Relaxed structures: P63/mmc Lu(0001) on R-3c Al2O3(0001)

7 cells of Lu(0001) on 4 of Al2O3(0001), with [5-4-10] along [1-210]; the film is strained by +2.6% and +2.6% in the plane and −1.3% along its normal. The learned potential PET-MAD placed the film on the substrate, for up to three pairs of terminations. DFT then relaxed up to 6 Å on each side of the interface, with the rest of the substrate held and the rest of the film rigid, and the same atoms of each slab alone.

The interface (Al64Lu35O96), relaxed in r2SCAN+rVV10:
195
Lattice="9.4981 0 0 -4.7491 8.2256 0 0 0 43.2" pbc="T T F"
Al 0.001 2.742 7.441
Al 4.75 2.742 7.441
Al -2.374 6.855 7.441
Al 2.375 6.855 7.441
O 3.249 0.062 7.634
O 7.998 0.062 7.634
O 0.804 1.268 7.634
O 5.553 1.268 7.634
O 3.071 2.781 7.633
O 7.82 2.781 7.633
O 0.875 4.175 7.634
O 5.624 4.175 7.634
O -1.571 5.381 7.634
O 3.178 5.381 7.634
O 0.697 6.894 7.633
O 5.446 6.894 7.633
Al 2.375 1.37 8.516
Al 7.124 1.37 8.516
Al 0 5.483 8.516
Al 4.749 5.483 8.516
Al 0 0 8.78
Al 4.749 0 8.78
Al -2.374 4.112 8.78
Al 2.375 4.112 8.78
O 1.637 0.089 9.78
O 6.386 0.089 9.78
O 3.853 1.371 9.781
O 8.602 1.371 9.781
O 1.634 2.649 9.78
O 6.383 2.649 9.78
O -0.737 4.202 9.78
O 4.012 4.202 9.78
O 1.478 5.484 9.781
O 6.227 5.484 9.781
O -0.74 6.762 9.78
O 4.009 6.762 9.78
Al 0 2.741 10.655
Al 4.749 2.741 10.655
Al -2.375 6.854 10.655
Al 2.375 6.854 10.655
Al 2.374 1.371 11.112
Al 7.123 1.371 11.112
Al 0 5.484 11.112
Al 4.749 5.484 11.112
O 0.727 1.482 11.958
O 5.476 1.482 11.958
O -1.454 2.742 11.958
O 3.295 2.742 11.958
O 0.727 4.001 11.958
O 5.476 4.001 11.958
O -1.647 5.595 11.958
O 3.102 5.595 11.958
O -3.829 6.855 11.958
O 0.92 6.855 11.958
O -1.647 8.114 11.958
O 3.102 8.114 11.958
Al 0 0 12.796
Al 4.749 0 12.796
Al -2.375 4.113 12.796
Al 2.375 4.113 12.796
Al 0 2.742 13.278
Al 4.749 2.742 13.278
Al -2.375 6.855 13.278
Al 2.374 6.855 13.278
O 1.454 0 14.116
O 6.203 0 14.116
O -0.727 1.26 14.116
O 4.022 1.26 14.116
O 1.647 2.853 14.116
O 6.396 2.853 14.116
O -0.92 4.113 14.116
O 3.829 4.113 14.116
O -3.102 5.372 14.116
O 1.647 5.372 14.116
O -0.727 6.966 14.116
O 4.022 6.966 14.116
Al 2.374 1.371 14.954
Al 7.124 1.371 14.954
Al 0 5.484 14.954
Al 4.749 5.484 14.954
Al 0 0 15.437
Al 4.749 0 15.437
Al -2.375 4.113 15.437
Al 2.375 4.113 15.437
O 3.102 0.111 16.275
O 7.851 0.111 16.275
O 0.92 1.371 16.275
O 5.669 1.371 16.275
O 3.102 2.631 16.275
O 7.851 2.631 16.275
O 0.727 4.224 16.275
O 5.476 4.224 16.275
O -1.454 5.484 16.275
O 3.295 5.484 16.275
O 0.727 6.743 16.275
O 5.476 6.743 16.275
Al 0 2.742 17.113
Al 4.749 2.742 17.113
Al -2.375 6.855 17.113
Al 2.374 6.855 17.113
Al 2.374 1.371 17.596
Al 7.124 1.371 17.596
Al 0 5.484 17.596
Al 4.749 5.484 17.596
O -0.727 1.482 18.434
O 4.022 1.482 18.434
O 1.454 2.742 18.434
O 6.203 2.742 18.434
O -0.727 4.001 18.434
O 4.022 4.001 18.434
O -3.102 5.595 18.434
O 1.647 5.595 18.434
O -0.92 6.855 18.434
O 3.829 6.855 18.434
O -3.102 8.114 18.434
O 1.647 8.114 18.434
Al 0.005 0 19.265
Al 4.747 0.004 19.265
Al -2.374 4.113 19.267
Al 2.372 4.109 19.265
Al 2.375 6.854 19.747
Al 0.007 2.732 19.761
Al 4.738 2.741 19.762
Al -2.369 6.865 19.762
O 3.275 0.006 20.637
O 8.041 0.008 20.582
O 0.745 1.275 20.637
O 5.481 1.27 20.59
O 3.108 2.831 20.636
O 7.852 2.845 20.603
O 0.91 4.11 20.589
O 5.662 4.117 20.605
O -1.64 5.378 20.605
O 3.113 5.371 20.581
O -4.015 6.957 20.59
O 0.721 6.958 20.582
Al 7.12 1.373 21.485
Al 0.002 5.479 21.485
Al 4.754 5.486 21.487
Al 2.377 1.37 21.645
Al -2.373 4.113 21.89
Al 2.376 4.133 21.86
Al 0.019 8.215 21.863
Al 4.735 8.214 21.862
O 6.391 0.12 22.707
O 1.451 5.472 22.702
O 4.037 6.745 22.707
O 1.523 0.11 22.83
O 3.896 1.262 22.83
O 8.601 1.339 22.761
O 1.714 2.741 22.829
O 6.404 2.677 22.771
O -0.768 4.204 22.768
O 3.984 4.223 22.763
O 6.243 5.454 22.776
O -0.707 6.779 22.77
Al 0.033 2.72 23.414
Al 4.721 2.729 23.416
Al -2.371 6.889 23.428
Al 2.377 6.853 23.428
Lu 7.109 1.396 24.552
Lu -0.01 5.448 24.551
Lu 4.781 5.493 24.558
Lu 0.766 0.311 25.372
Lu 4.096 0.517 25.362
Lu 2.257 3.289 25.353
Lu 2.356 6.849 26.242
Lu -0.903 2.468 27.529
Lu 4.979 3.648 27.511
Lu -1.728 6.206 27.486
Lu 2.379 1.373 28.053
Lu 5.682 0.373 28.155
Lu 1.567 4.742 28.157
Lu 4.597 7.196 28.156
Lu 0.331 0.971 30.623
Lu 6.437 2.146 30.623
Lu 3.045 3.321 30.623
Lu -0.348 4.496 30.623
Lu 5.758 5.672 30.623
Lu 2.366 6.847 30.623
Lu -1.026 8.022 30.623
Lu 5.756 0.189 33.292
Lu 2.364 1.364 33.292
Lu -1.029 2.539 33.292
Lu 5.077 3.714 33.292
Lu 1.685 4.889 33.292
Lu -1.707 6.064 33.292
Lu 4.399 7.239 33.292
Lu 0.32 0.977 35.882
Lu 6.426 2.152 35.882
Lu 3.034 3.327 35.882
Lu -0.358 4.502 35.882
Lu 5.748 5.678 35.882
Lu 2.355 6.853 35.882
Lu -1.037 8.028 35.882

The strained slab of P63/mmc Lu(0001) alone (Lu35), relaxed in r2SCAN+rVV10:
35
Lattice="9.4981 0 0 -4.7491 8.2256 0 0 0 24" pbc="T T F"
Lu 0.335 0.929 6.669
Lu 6.441 2.104 6.669
Lu 3.049 3.279 6.669
Lu -0.343 4.455 6.669
Lu 5.763 5.63 6.669
Lu 2.37 6.805 6.669
Lu -1.022 7.98 6.669
Lu 5.767 0.167 9.301
Lu 2.374 1.342 9.301
Lu -1.018 2.517 9.301
Lu 5.088 3.692 9.301
Lu 1.696 4.867 9.301
Lu -1.696 6.042 9.301
Lu 4.41 7.217 9.301
Lu 0.336 0.937 11.998
Lu 6.442 2.112 11.998
Lu 3.05 3.287 11.998
Lu -0.343 4.462 11.998
Lu 5.763 5.638 11.998
Lu 2.371 6.812 11.998
Lu -1.021 7.988 11.998
Lu 5.761 0.154 14.667
Lu 2.369 1.329 14.667
Lu -1.023 2.505 14.667
Lu 5.082 3.68 14.667
Lu 1.69 4.855 14.667
Lu -1.702 6.03 14.667
Lu 4.404 7.205 14.667
Lu 0.325 0.943 17.257
Lu 6.431 2.118 17.257
Lu 3.039 3.293 17.257
Lu -0.353 4.468 17.257
Lu 5.753 5.643 17.257
Lu 2.361 6.819 17.257
Lu -1.032 7.994 17.257
